Relaxed structures: amorphous SiO2/HfO2 with an oxide layer of 75% Cs and 25% Ac

Each slab has the added oxide between SiO2 below and HfO2 above. Learned potentials melted, quenched and relaxed it. DFT then relaxed only its middle, for up to 12 steps.

A slab (Ac2Cs6Hf24O102Si24), relaxed in r2SCAN:
158
Lattice="10.5 0 0 0 10.5 0 0 0 30" pbc="T T F"
O 8.186 3.61 5.139
O 2.804 2.815 5.157
O 5.684 2.677 5.305
O 4.209 0.537 5.368
O 9.304 6.249 5.395
O 7.726 0.898 5.523
O 0.268 4.088 5.478
O 0.856 7.983 5.58
Si 4.201 2.12 5.73
Si 7.235 2.443 5.813
Si 9.264 4.665 5.812
O 8.827 8.846 5.822
O 6.186 9.282 5.801
O 3.549 8.567 5.888
Si 1.425 3.113 6.049
Si 9.853 7.605 6.131
Si 4.667 9.713 6.189
Si 7.643 9.903 6.214
O 0.707 1.694 6.443
Si 2.077 8.446 6.564
O 1.689 9.894 7.168
O 4.124 2.274 7.336
O 7.365 2.613 7.436
O 1.978 3.761 7.434
O 8.797 4.752 7.367
Si 0.971 0.713 7.726
O 2.145 7.383 7.796
O 10.065 7.369 7.758
O 4.688 10.034 7.778
O 7.71 10.076 7.825
Si 2.926 2.761 8.303
Si 7.881 3.848 8.353
O 10.11 0.345 8.489
O 1.993 1.491 8.733
Si 0.854 7.152 8.761
Si 8.586 0.058 9.107
O 1.042 5.594 9.123
O 9.166 3.241 9.279
Si 4.803 9.559 9.293
O 6.872 4.54 9.373
O 3.169 3.733 9.593
O 6.162 8.787 9.682
O 3.603 8.58 9.802
O 7.503 1.05 9.857
O 4.804 0.517 10.039
Si 2.071 4.861 10.123
O 0.719 7.959 10.143
O 8.958 9.608 10.38
Si 9.806 3.685 10.71
O 6.978 6.775 10.67
Si 6.215 0.764 10.84
Si 7.288 5.248 10.812
O 3.053 6.04 10.774
O 0.942 3.921 10.89
O 8.881 4.968 11.121
Si 3.556 7.598 11.107
Si 6.474 8.261 11.275
O 5.945 2.083 11.686
O 9.594 2.437 11.723
Si 0.84 7.736 11.786
O 6.332 9.963 11.798
Cs 1.976 1.043 11.883
O 4.978 7.711 11.882
Si 8.9 9.453 11.998
O 6.491 4.593 12.058
O 2.407 8.228 12.085
O 7.854 8.261 12.34
O 0.57 6.35 12.431
O 10.411 8.951 12.447
Si 6.253 3.171 12.836
O 8.737 0.289 12.911
Si 9.089 1.895 13.186
O 7.699 2.716 13.536
O 5.101 3.266 13.888
Cs 3.075 5.435 13.912
Cs 8.915 5.707 14.219
O 10.222 2.057 14.303
Cs 4.684 0.273 14.559
O 1.829 0.121 15.166
Ac 0.054 9.237 15.243
O 1.328 7.168 15.801
Ac 1.201 2.031 16.396
Cs 6.107 3.502 16.438
O 9.077 7.771 16.592
O 2.465 4.471 16.815
O 9.965 0.36 17.041
O 3.916 1.479 16.994
O 9.903 4.549 17.032
Hf 0.967 5.842 17.132
Cs 4.109 8.021 17.286
Hf 8.82 7.81 18.463
O 7.752 5.987 18.632
O 7.659 9.574 18.591
O 2.518 9.951 18.64
O 7.708 2.515 18.656
O 10.174 2.484 18.691
O 2.234 2.587 18.749
Hf 3.42 4.355 18.739
O 2.319 6.099 18.696
Hf 9.186 0.611 18.833
Hf 9.016 4.206 18.849
O 5.079 5.417 18.835
Hf 3.684 1.093 18.85
O 10.339 6.448 18.875
O 10.186 9.151 19.202
O 4.729 2.91 19.497
O 5.411 0.496 19.741
O 5.373 7.899 19.954
Hf 6.413 6.166 20.132
Hf 6.496 2.369 20.232
Hf 1.359 9.681 20.21
Hf 0.968 2.54 20.3
Hf 1.178 6.039 20.339
Hf 6.543 9.437 20.276
O 10.498 0.772 20.422
O 10.356 4.342 20.38
O 7.436 4.261 20.652
O 2.466 4.397 20.664
O 7.838 7.756 20.698
O 7.758 0.774 20.757
O 2.5 0.93 20.784
O 2.042 7.832 20.781
O 1.241 2.561 22.391
O 6.492 2.569 22.394
O 1.246 6.067 22.39
O 6.494 6.066 22.396
O 1.244 9.572 22.395
O 6.496 9.566 22.395
O 3.77 2.564 22.588
O 9.02 2.567 22.591
O 3.772 6.067 22.592
O 9.022 6.065 22.584
O 3.774 9.566 22.586
O 9.022 9.566 22.593
Hf 2.655 0.815 22.878
Hf 7.908 0.815 22.879
Hf 2.659 4.315 22.874
Hf 7.906 4.316 22.879
Hf 2.66 7.817 22.876
Hf 7.908 7.815 22.879
Hf 5.241 2.565 23.979
Hf 10.493 2.564 23.978
Hf 5.244 6.065 23.982
Hf 10.494 6.064 23.974
Hf 5.243 9.565 23.978
Hf 10.494 9.565 23.98
O 6.535 0.818 24.349
O 1.288 4.315 24.344
O 1.288 7.817 24.346
O 1.287 0.817 24.354
O 4.094 0.815 24.405
O 9.345 0.816 24.406
O 4.096 4.315 24.403
O 6.537 4.317 24.354
O 9.347 4.318 24.404
O 4.097 7.819 24.406
O 6.538 7.815 24.352
O 9.347 7.813 24.405

A slab (Ac2Cs6Hf24O102Si24), relaxed in r2SCAN:
158
Lattice="10.5 0 0 0 10.5 0 0 0 30" pbc="T T F"
O 7.322 1.73 5.203
O 6.641 9.567 5.282
O 9.236 10.458 5.311
O 0.609 8.67 5.428
O 7.77 4.581 5.52
O 7.495 7.1 5.468
O 1.306 0.767 5.671
O 10.034 6.24 5.734
Si 7.697 0.242 5.755
O 2.22 6.694 5.928
O 4.83 7.526 5.87
Si 6.352 8.117 6.014
Si 0.179 10.134 5.966
O 3.028 2.708 6.141
Si 7.357 3.101 6.109
Si 8.454 5.959 6.111
O 4.219 4.967 6.231
Si 0.727 7.261 6.228
Si 3.73 6.478 6.495
O 5.844 3.1 6.726
Si 1.938 1.7 6.843
Si 4.263 3.494 6.897
O 8.655 2.882 7.038
O 7.672 0.173 7.389
O 0.671 2.4 7.644
O 6.643 8.289 7.597
O 0.143 10.117 7.596
O 8.443 6.073 7.744
O 0.541 7.594 7.829
O 2.887 0.908 7.93
O 3.634 6.554 8.092
Si 9.725 2.888 8.225
Si 7.491 9.409 8.398
O 3.903 3.24 8.49
Si 0.024 8.908 8.677
O 10.012 4.357 8.86
O 8.914 8.834 8.997
Si 3.45 1.83 9.171
Si 9.288 5.763 9.179
O 5.469 4.965 9.264
O 9.132 1.966 9.424
Si 4.243 6.083 9.501
O 6.436 9.696 9.589
O 4.714 1.087 9.816
O 0.993 9.346 9.861
O 0.042 6.444 10.108
O 7.991 5.894 10.171
O 2.308 2.064 10.292
O 2.857 5.798 10.277
Si 6.412 5.634 10.434
O 3.7 9.238 10.352
Si 5.106 10.13 10.397
O 5.337 6.929 10.475
Si 9.011 1.862 11.045
Si 1.464 6.254 11.005
Si 2.175 9.23 10.962
O 8.045 0.659 11.54
O 0.008 1.581 11.575
O 1.845 7.765 11.627
Si 1.616 1.621 11.695
O 8.422 3.238 11.692
O 6.34 4.833 11.822
O 5.574 10.177 11.942
O 2.052 0.024 11.964
O 1.258 5.175 12.155
O 6.085 2.192 12.292
Si 7.01 3.506 12.549
Si 6.721 0.694 12.563
O 1.989 2.632 12.882
Cs 4.643 7.487 13.381
Si 1.863 4.249 13.474
Cs 8.903 6.236 13.568
O 3.329 4.688 13.936
O 7.077 0.362 14.052
O 7.237 3.778 14.075
O 0.693 4.386 14.527
Cs 9.666 2.087 14.791
O 6.519 6.311 15.337
Cs 2.513 0.335 15.629
Ac 5.176 4.169 15.678
Cs 1.661 6.792 16.057
O 4.939 9.019 16.057
Ac 6.51 0.511 16.573
O 4.484 2.016 16.735
Hf 5.902 7.504 16.755
O 4.313 6.005 16.872
O 8.102 2.397 17.082
Cs 8.913 5.403 17.234
O 7.65 8.385 17.381
O 2.68 0.307 18.531
O 10.357 0.288 18.487
O 10.429 3.513 18.517
O 2.735 3.89 18.464
O 10.396 7.613 18.455
O 5.287 3.941 18.553
O 2.687 7.44 18.619
O 5.197 0.239 18.68
O 7.842 0.281 18.657
O 5.255 7.478 18.738
Hf 9.122 1.998 18.751
Hf 3.847 2.148 18.784
Hf 9.096 9.102 18.846
Hf 3.813 5.606 18.882
Hf 3.729 9.133 19.139
O 7.471 5.604 19.796
Hf 1.182 0.4 20.131
O 7.583 2.318 20.081
Hf 1.115 3.882 20.072
Hf 1.055 7.287 20.109
Hf 6.485 0.35 20.187
O 2.305 2.128 20.23
Hf 6.413 3.938 20.196
O 2.3 5.602 20.243
Hf 6.499 7.258 20.284
O 7.605 8.907 20.252
O 5.058 2.094 20.532
O 2.28 9.139 20.478
O 10.276 1.99 20.627
O 5.007 5.613 20.628
O 10.367 5.617 20.63
O 10.243 9.131 20.599
O 5.067 9.149 20.68
O 0.933 0.35 22.284
O 6.182 0.35 22.274
O 0.931 3.848 22.281
O 6.18 3.853 22.274
O 6.181 7.349 22.272
O 0.933 7.354 22.28
O 3.654 0.354 22.467
O 8.907 0.351 22.474
O 3.65 3.851 22.466
O 8.905 3.852 22.474
O 3.655 7.351 22.474
O 8.903 7.354 22.468
Hf 4.77 2.103 22.753
Hf 10.022 2.102 22.766
Hf 4.768 5.6 22.755
Hf 10.018 5.604 22.759
Hf 4.771 9.103 22.753
Hf 10.023 9.101 22.765
Hf 7.434 0.349 23.86
Hf 2.189 0.35 23.865
Hf 2.184 3.849 23.863
Hf 7.431 3.851 23.86
Hf 2.184 7.351 23.864
Hf 7.431 7.351 23.859
O 0.89 2.102 24.241
O 6.138 2.104 24.227
O 0.886 5.605 24.232
O 6.134 5.602 24.231
O 0.892 9.1 24.239
O 6.138 9.102 24.228
O 3.334 2.101 24.283
O 8.579 2.101 24.287
O 3.329 5.597 24.284
O 8.576 5.604 24.283
O 3.335 9.104 24.283
O 8.58 9.099 24.287

A slab (Ac2Cs6Hf24O102Si24), relaxed in r2SCAN:
158
Lattice="10.5 0 0 0 10.5 0 0 0 30" pbc="T T F"
O 2.17 0.05 5.108
O 4.675 0.869 5.133
O 9.89 1.242 5.067
O 7.197 1.579 5.31
O 4.207 8.718 5.47
O 5.341 3.475 5.588
Si 3.661 10.243 5.738
Si 0.76 0.581 5.761
O 4.379 6.017 5.847
Si 5.706 1.906 5.853
O 2.787 3.875 5.95
Si 8.631 1.666 6.06
Si 4.265 4.461 6.302
Si 4.683 7.5 6.46
O 0.191 9.733 6.467
O 8.65 3.185 6.649
O 0.354 4.46 6.618
O 1.183 1.843 6.686
O 6.298 7.531 6.721
Si 1.56 3.396 6.897
O 8.454 5.859 7.024
O 8.646 0.603 7.303
Si 9.352 4.511 7.253
O 3.704 10.429 7.363
O 5.608 1.663 7.47
Si 7.62 7.162 7.608
O 8.622 8.437 7.606
Si 9.533 9.768 7.61
O 3.813 7.754 7.816
O 4.452 4.374 7.926
Si 4.726 0.668 8.393
O 2.054 3.38 8.442
O 9.582 4.357 8.849
O 6.951 6.742 8.977
O 10.235 6.951 9.02
O 10.342 9.943 9.039
Si 3.286 4.245 9.053
O 2.657 5.724 9.053
O 5.729 10.105 9.118
Si 3.534 7.076 9.238
O 3.816 1.304 9.564
Si 9.524 5.693 9.877
O 2.301 7.856 10.001
O 4.811 6.903 10.154
Si 0.81 7.231 10.23
O 3.75 3.849 10.522
Si 6.554 6.803 10.58
Si 0.311 9.931 10.595
Si 6.028 9.836 10.704
O 1.821 0.074 10.847
O 8.235 5.998 10.782
O 0.376 5.784 10.935
Si 3.354 0.656 10.987
O 6.695 8.401 11.009
O 7.062 0.436 11.248
Cs 0.428 2.901 11.209
O 0.274 8.419 11.206
O 4.492 10.027 11.385
O 9.754 0.216 11.477
O 6.054 6.089 11.995
O 3.343 1.833 12.1
Si 3.655 3.486 12.139
Si 8.362 0.638 12.26
O 8.581 2.19 12.555
O 5.167 3.681 12.751
O 2.552 4.287 12.916
Cs 3.394 7.282 12.897
Si 6.08 5.002 13.178
O 7.496 4.503 13.611
O 8.127 10.397 13.657
Cs 9.863 5.774 13.849
O 5.346 5.701 14.509
Ac 7.312 2.318 14.625
Cs 0.185 0.713 15.303
Cs 7.08 8.491 15.671
O 9.154 3.227 16.023
Si 5.879 5.243 16.048
O 7.45 5.684 16.143
O 5.697 3.624 16.191
Cs 2.456 4.803 16.411
O 7.556 0.876 16.561
O 5.061 6.088 17.141
Hf 8.678 4.597 17.289
O 10.252 5.729 17.364
O 9.43 9.731 17.652
Si 8.28 0.343 17.864
Ac 5.485 2.409 18.572
O 6.961 4.497 18.714
O 6.971 0.041 18.857
O 8.978 1.393 18.907
O 4.139 0.351 19.045
O 1.382 7.618 18.997
O 1.157 0.671 19.068
O 1.411 4.019 19.088
O 4.133 4.322 19.052
O 6.639 7.719 19.08
O 9.401 4.083 19.212
O 4.129 7.708 19.2
Hf 5.384 5.992 19.251
O 9.404 7.571 19.335
Hf 0.191 9.236 19.35
Hf 0.184 5.91 19.41
Hf 0.239 2.429 19.62
Hf 5.386 9.292 19.622
Hf 2.79 0.637 20.625
O 6.887 2.408 20.583
Hf 2.871 4.107 20.639
Hf 7.959 0.701 20.746
Hf 7.945 4.184 20.657
Hf 2.736 7.601 20.661
Hf 7.942 7.617 20.674
O 1.647 5.863 20.846
O 6.815 5.88 20.842
O 1.644 9.37 20.825
O 9.413 9.61 20.925
O 1.629 2.349 21.017
O 4.1 2.358 21.01
O 9.377 5.816 21.111
O 4.165 5.905 21.08
O 6.826 9.417 21.079
O 9.403 2.347 21.178
O 4.127 9.399 21.189
O 2.996 0.648 22.782
O 8.246 0.645 22.775
O 3.005 4.141 22.781
O 8.256 4.135 22.777
O 8.25 7.645 22.778
O 2.998 7.65 22.785
O 0.274 0.646 22.976
O 5.524 0.644 22.977
O 0.283 4.143 22.969
O 5.533 4.143 22.969
O 0.276 7.645 22.976
O 5.525 7.646 22.979
Hf 4.412 2.395 23.264
Hf 9.662 2.394 23.261
Hf 4.416 5.892 23.265
Hf 9.667 5.89 23.26
Hf 4.409 9.396 23.27
Hf 9.661 9.396 23.262
Hf 1.745 0.646 24.366
Hf 6.997 0.643 24.362
Hf 1.749 4.143 24.363
Hf 7 4.14 24.36
Hf 1.747 7.645 24.367
Hf 7 7.643 24.363
O 3.04 2.395 24.738
O 8.29 2.39 24.735
O 3.044 5.894 24.734
O 8.294 5.889 24.728
O 3.038 9.4 24.742
O 8.29 9.395 24.733
O 0.597 2.398 24.791
O 5.85 2.396 24.79
O 0.603 5.892 24.789
O 5.855 5.891 24.79
O 0.598 9.395 24.789
O 5.85 9.394 24.792

A slab (Ac2Cs6Hf24O102Si24), relaxed in r2SCAN:
158
Lattice="10.5 0 0 0 10.5 0 0 0 30" pbc="T T F"
O 2.688 8.373 5.05
O 8.114 7.74 5.147
O 5.634 8.903 5.089
O 8.917 5.226 5.382
O 0.233 7.231 5.371
O 9.83 2.774 5.594
O 2.514 5.866 5.719
O 7.098 3.295 5.798
Si 9.237 6.753 5.809
Si 4.132 8.754 5.751
O 1.936 1.716 5.87
Si 1.753 7.309 5.897
Si 7.04 8.724 5.893
O 4.945 4.82 6.04
O 4.581 2.198 6.059
Si 8.638 3.799 6.095
O 7.721 10.191 6.112
Si 0.407 1.832 6.421
O 3.812 10.216 6.359
O 10.269 0.332 6.466
Si 5.612 3.394 6.463
Si 3.354 1.25 6.571
Si 3.883 5.871 6.614
O 4.424 7.41 6.639
Si 8.854 0.055 7.225
O 9.16 6.843 7.432
O 6.888 8.104 7.415
O 1.863 7.658 7.516
O 8.757 3.938 7.722
O 0.353 2.418 7.959
O 3.043 1.366 8.139
O 8.46 1.379 8.075
O 5.71 3.415 8.067
O 3.432 5.638 8.169
Si 8.254 7.881 8.287
O 9.001 9.326 8.27
Si 9.342 2.672 8.553
Si 2.546 6.866 8.794
O 5.291 1.191 9.559
Si 3.636 1.459 9.631
Si 5.517 2.843 9.552
O 1.276 6.189 9.618
O 8.082 7.492 9.839
O 3.358 7.726 9.903
O 3.939 3.056 10.045
O 9.406 3.07 10.049
O 6.658 3.383 10.528
O 2.784 0.626 10.664
Si 0.84 6.032 11.173
Si 8.7 7.896 11.308
O 9.052 9.489 11.373
Si 9.909 3.253 11.548
O 10.014 6.919 11.534
Si 3.395 7.633 11.547
O 0.595 4.431 11.594
O 10.16 1.73 12.039
O 2.17 6.599 11.991
Si 7.076 3.809 12.053
O 4.838 7.137 12.066
O 0.921 10.003 12.147
Si 2.454 0.022 12.186
O 3.272 9.086 12.205
O 8.665 3.994 12.255
Si 9.916 0.045 12.394
O 6.37 5.202 12.358
O 7.512 7.559 12.398
Cs 6.082 10.389 12.646
Si 6.182 6.702 12.91
O 6.506 2.686 13.034
Cs 3.472 3.781 13.056
O 2.895 0.983 13.332
O 9.266 10.454 13.805
O 5.951 6.812 14.492
Si 6.708 2.812 14.73
O 8.21 3.11 15.096
O 5.654 4.035 15.115
Cs 0.344 1.928 15.215
O 5.981 1.464 15.254
Cs 9.18 5.581 16.076
Cs 7.924 9.957 16.226
Hf 5.561 5.721 16.368
Cs 3.899 9.218 16.37
O 3.845 5.013 16.948
Ac 4.528 2.379 17.028
O 2.306 1.126 17.15
O 6.773 4.622 17.424
O 6.252 7.407 17.475
O 5.831 0.681 18.049
Ac 1.901 4.69 18.805
O 0.446 2.673 18.869
Hf 1.646 1.028 19
O 0.465 6.655 19.009
O 0.357 9.737 18.994
O 8.394 6.252 19.095
O 3.147 2.541 19.17
O 8.31 2.706 19.19
O 3.117 6.809 19.174
O 2.966 9.793 19.214
Hf 7.013 7.79 19.325
O 7.928 9.749 19.281
Hf 7.234 4.497 19.36
Hf 6.962 1.161 19.554
O 5.777 3.091 19.614
Hf 1.586 8.205 19.632
O 5.97 5.951 20.007
O 5.397 8.375 20.385
Hf 9.783 2.775 20.648
Hf 9.69 6.313 20.715
Hf 4.256 6.542 20.748
Hf 9.525 9.838 20.696
O 0.255 1.006 20.812
Hf 4.229 2.672 20.809
O 0.303 4.578 20.757
Hf 4.161 9.899 20.81
O 5.486 0.918 20.899
O 3.414 4.619 21.035
O 0.251 8.136 21.108
O 8.267 1.039 21.236
O 8.27 4.567 21.187
O 8.216 7.957 21.153
O 2.949 1.08 21.255
O 2.953 8.164 21.3
O 4.169 2.834 22.88
O 9.42 2.826 22.882
O 4.175 6.326 22.88
O 9.424 6.329 22.88
O 4.174 9.824 22.883
O 9.423 9.826 22.882
O 1.644 2.827 23.077
O 6.894 2.828 23.076
O 1.65 6.329 23.072
O 6.899 6.329 23.079
O 1.647 9.828 23.078
O 6.897 9.827 23.074
Hf 2.76 1.078 23.366
Hf 8.011 1.078 23.366
Hf 2.763 4.579 23.364
Hf 8.011 4.578 23.366
Hf 2.766 8.079 23.366
Hf 8.015 8.078 23.367
Hf 0.174 2.826 24.466
Hf 5.423 2.828 24.464
Hf 0.181 6.328 24.461
Hf 5.428 6.327 24.466
Hf 0.178 9.825 24.466
Hf 5.431 9.826 24.464
O 4.134 1.083 24.835
O 9.383 1.079 24.839
O 4.131 4.581 24.84
O 9.384 4.581 24.837
O 4.139 8.077 24.84
O 9.39 8.079 24.84
O 1.324 1.077 24.893
O 6.574 1.076 24.889
O 1.324 4.578 24.887
O 6.573 4.576 24.89
O 1.33 8.076 24.889
O 6.58 8.079 24.891

A slab (Ac2Cs6Hf24O102Si24), relaxed in r2SCAN:
158
Lattice="10.5 0 0 0 10.5 0 0 0 31" pbc="T T F"
O 8.064 9.692 5.476
O 6.904 7.275 5.718
O 8.141 2.042 5.918
O 1.685 6.778 5.987
O 9.667 7.594 5.992
O 1.143 9.414 5.981
O 4.306 6.373 6.114
Si 8.178 8.204 6.181
O 1.596 1.596 6.295
O 2.412 4.269 6.355
Si 8.206 0.493 6.471
Si 0.683 7.931 6.515
Si 2.838 5.842 6.641
O 10.346 3.455 6.67
Si 5.647 7.048 6.77
Si 0.858 0.258 6.863
Si 1.409 3.101 6.928
O 9.749 0.4 6.985
Si 8.802 3.103 6.994
O 8.108 4.556 7.169
O 5.395 8.51 7.499
O 6.993 0.261 7.566
O 7.948 8.412 7.802
O 6.148 6.028 7.918
O 0.767 7.976 8.146
O 2.857 6.079 8.235
Si 6.639 9.309 8.234
O 8.52 2.298 8.391
O 1.36 10.481 8.386
O 1.627 2.932 8.515
Si 7.375 5.182 8.486
Si 0.899 9.18 9.236
O 6.852 3.969 9.42
O 8.418 5.921 9.497
Si 3.161 5.698 9.823
O 9.917 9.444 9.809
Si 7.749 2.515 9.855
O 6.412 9.547 9.856
O 6.17 1.825 9.996
Si 1.976 3.036 10.063
O 3.25 4.073 10.104
O 4.076 0.137 10.305
O 4.55 6.313 10.412
Si 5.591 0.477 10.532
O 1.946 9.249 10.487
O 8.419 1.07 10.552
O 1.801 6.167 10.655
O 2.185 1.625 10.776
O 0.789 3.759 10.899
O 8.496 3.513 11.028
Si 8.349 5.151 10.957
Si 9.405 10.393 11.045
Si 2.633 0.101 11.135
Si 0.801 5.234 11.562
Si 6.828 9.155 11.57
O 6.974 5.602 11.696
O 9.739 5.701 11.691
Si 5.48 6.329 11.812
O 8.383 9.215 11.789
O 6.091 0.032 12.016
O 5.976 7.907 11.959
O 0.028 0.271 12.062
Cs 4.87 3.026 12.7
O 2.895 10.4 12.697
O 1.393 5.17 13.059
O 4.697 5.86 13.067
Cs 0.536 8.296 13.427
Cs 9.6 2.431 13.57
Si 2.962 0.414 14.313
O 1.94 1.763 14.326
Si 1.898 5.073 14.606
O 4.44 0.832 14.693
O 3.181 4.043 14.852
Cs 4.593 7.871 15.242
O 2.229 9.817 15.232
O 1.957 6.481 15.303
O 0.896 3.984 15.41
Si 2.157 2.865 15.515
Cs 5.477 3.096 16.619
Cs 7.714 10.112 16.805
O 2.499 2.234 16.909
Ac 1.38 0.009 17.53
O 9.734 1.427 17.774
O 3.966 5.327 17.836
Ac 1.873 6.494 17.783
O 10.175 8.661 17.894
O 3.146 8.428 18.204
O 8.21 10.318 19.535
O 2.905 0.263 19.607
O 5.538 3.269 19.635
O 8.225 3.582 19.602
Hf 9.424 1.706 19.658
O 0.227 3.496 19.734
Hf 4.435 5.121 19.697
O 0.271 6.794 19.75
O 8.251 6.818 19.658
O 5.412 7.069 19.703
O 5.427 10.47 19.731
Hf 9.49 8.669 19.773
O 0.257 10.474 19.808
Hf 4.211 8.797 19.864
O 3.083 3.545 20.127
Hf 9.381 5.159 20.191
Hf 4.164 1.759 20.272
O 2.839 6.185 20.257
Hf 6.893 3.405 21.214
Hf 6.825 6.978 21.22
O 2.726 8.712 21.234
Hf 6.913 10.371 21.189
O 7.959 1.657 21.271
Hf 1.463 3.303 21.29
Hf 1.472 7.051 21.345
Hf 1.599 10.478 21.274
O 7.995 8.65 21.403
O 5.503 5.155 21.623
O 8.059 5.162 21.644
O 2.748 1.644 21.712
O 0.215 1.699 21.67
O 0.415 5.161 21.743
O 0.209 8.689 21.659
O 5.473 8.694 21.712
O 5.485 1.704 21.765
O 1.396 3.432 23.385
O 6.651 3.428 23.393
O 1.4 6.928 23.385
O 6.651 6.922 23.39
O 1.396 10.425 23.384
O 6.645 10.431 23.392
O 4.121 3.428 23.578
O 9.372 3.432 23.589
O 4.124 6.928 23.586
O 9.372 6.931 23.581
O 4.12 10.431 23.587
O 9.366 10.428 23.576
Hf 5.236 1.68 23.876
Hf 10.481 1.678 23.865
Hf 5.238 5.177 23.873
Hf 10.487 5.182 23.87
Hf 5.234 8.679 23.873
Hf 10.485 8.682 23.866
Hf 2.648 3.427 24.969
Hf 7.899 3.429 24.979
Hf 2.648 6.927 24.972
Hf 7.901 6.928 24.974
Hf 2.645 10.428 24.971
Hf 7.899 10.427 24.973
O 1.349 1.678 25.337
O 1.35 5.183 25.347
O 1.353 8.68 25.341
O 6.605 8.678 25.343
O 3.79 1.682 25.397
O 6.602 1.682 25.352
O 9.044 1.674 25.393
O 3.792 5.174 25.392
O 6.603 5.178 25.351
O 9.046 5.183 25.398
O 3.794 8.677 25.397
O 9.047 8.681 25.394

A slab (Ac2Cs6Hf24O102Si24), relaxed in r2SCAN:
158
Lattice="10.5 0 0 0 10.5 0 0 0 30" pbc="T T F"
O 5.563 3.87 5.027
O 8.309 4.967 5.041
O 2.836 3.386 5.261
O 0.028 6.51 5.3
O 0.514 9.245 5.416
O 0.252 3.848 5.524
O 1.137 1.319 5.718
Si 7.028 4.199 5.728
Si 9.777 5.136 5.763
O 6.629 0.207 5.921
O 9.182 0.542 5.94
O 7.637 2.713 5.937
Si 4.324 3.213 5.903
O 4.456 1.588 6.031
Si 1.472 2.885 5.997
Si 0.607 7.782 6.13
O 4.326 9.26 6.08
Si 0.201 0.11 6.251
Si 7.81 1.194 6.436
O 2.194 7.564 6.449
Si 5.103 0.162 6.473
O 6.644 5.121 7.023
Si 3.623 8.075 7.019
O 4.559 6.758 7.233
O 4.365 4.037 7.325
O 9.522 5.233 7.35
O 10.154 7.907 7.454
O 1.792 2.909 7.589
Si 5.218 5.362 7.792
O 0.399 10.289 7.873
O 7.838 1.337 8.038
O 5.194 0.178 8.081
O 3.38 8.829 8.445
Si 10.381 8.952 8.686
Si 9.461 4.693 8.845
Si 1.579 3.313 9.096
O 8.129 3.83 9.126
O 0.015 3.551 9.211
Si 4.42 9.838 9.214
Si 7.927 2.215 9.38
O 5.423 5.537 9.366
O 8.93 8.888 9.494
O 2.375 4.655 9.556
O 9.927 5.94 9.752
O 0.882 8.247 9.778
O 5.373 8.864 10.064
O 1.878 2.15 10.168
O 6.501 2.276 10.155
O 3.914 0.441 10.297
O 8.986 1.493 10.387
O 7.302 6.748 10.485
Si 0.271 6.981 10.634
Si 8.247 8.04 10.76
Si 5.747 5.963 10.956
Si 2.614 5.136 11.094
O 4.072 5.601 11.398
O 1.486 6.299 11.45
Si 6.455 2.958 11.632
O 9.605 7.565 11.627
Si 5.777 8.79 11.637
O 6.34 4.571 11.714
O 7.376 9.082 11.673
Si 4.224 0.844 11.845
Si 1.712 2.375 11.765
Si 9.15 1.575 12.025
O 2.212 3.893 12.104
O 5.529 7.272 12.109
O 0.167 2.309 12.248
O 5.176 2.118 12.25
O 2.741 1.273 12.413
O 7.874 2.623 12.409
O 4.937 9.972 12.456
O 9.131 0.361 12.993
Cs 1.088 9.412 13.122
Cs 9.279 4.841 13.89
Cs 3.207 5.435 14.709
Cs 7.221 0.714 15.273
O 2.519 0.765 15.353
O 2.417 8.102 15.396
Hf 3.104 9.698 16.274
O 8.987 6.001 16.449
Cs 6.412 7.198 16.407
O 8.653 3.174 16.575
O 1.453 4.214 16.64
Ac 0.722 1.933 16.656
Ac 0.128 7.616 16.791
O 8.973 9.416 16.947
O 4.991 9.628 17.02
Cs 5.278 3.475 17.29
O 1.488 9.663 17.396
Hf 8.915 4.566 17.884
O 2.719 2.488 18.295
O 10.436 3.314 18.632
O 7.181 5.468 18.609
O 3.346 5.572 18.554
O 0.164 5.891 18.592
O 6.941 0.644 18.656
Hf 1.768 4.314 18.666
O 10.421 0.711 18.824
Hf 8.664 9.94 18.818
Hf 5.371 9.733 19.035
O 3.421 10.492 19.104
O 7.288 8.525 19.319
O 10.162 8.572 19.347
Hf 1.482 9.771 19.388
O 4.927 7.851 19.521
O 5.121 2.733 19.989
O 8.433 3.064 20.086
O 2.007 8.018 20.116
Hf 3.317 1.833 20.183
Hf 3.538 6.593 20.233
Hf 6.886 6.66 20.15
Hf 10.271 2.116 20.319
Hf 6.879 1.843 20.37
Hf 0.124 6.858 20.356
O 1.678 3.046 20.476
O 5.37 0.277 20.808
O 8.69 0.51 20.761
O 1.699 5.61 20.774
O 8.764 6.086 20.768
O 1.6 0.563 20.861
O 5.253 5.664 20.854
O 3.461 1.659 22.437
O 6.96 1.663 22.438
O 10.456 1.661 22.438
O 3.464 6.91 22.451
O 6.967 6.916 22.457
O 10.465 6.911 22.451
O 3.463 4.384 22.64
O 6.963 4.388 22.646
O 10.46 4.385 22.642
O 3.463 9.63 22.636
O 6.964 9.634 22.643
O 10.465 9.632 22.635
Hf 1.714 0.248 22.918
Hf 5.212 0.247 22.922
Hf 8.715 0.25 22.919
Hf 1.713 5.5 22.931
Hf 5.213 5.502 22.936
Hf 8.713 5.502 22.939
Hf 3.461 2.909 24.024
Hf 6.96 2.91 24.027
Hf 10.46 2.909 24.026
Hf 3.464 8.163 24.034
Hf 6.966 8.166 24.04
Hf 10.466 8.165 24.033
O 1.711 1.617 24.389
O 5.21 1.615 24.394
O 8.708 1.615 24.395
O 1.716 6.868 24.406
O 5.214 6.868 24.412
O 8.721 6.869 24.415
O 1.711 4.057 24.455
O 5.21 4.057 24.459
O 8.71 4.056 24.46
O 1.714 9.313 24.454
O 5.212 9.311 24.455
O 8.718 9.312 24.453
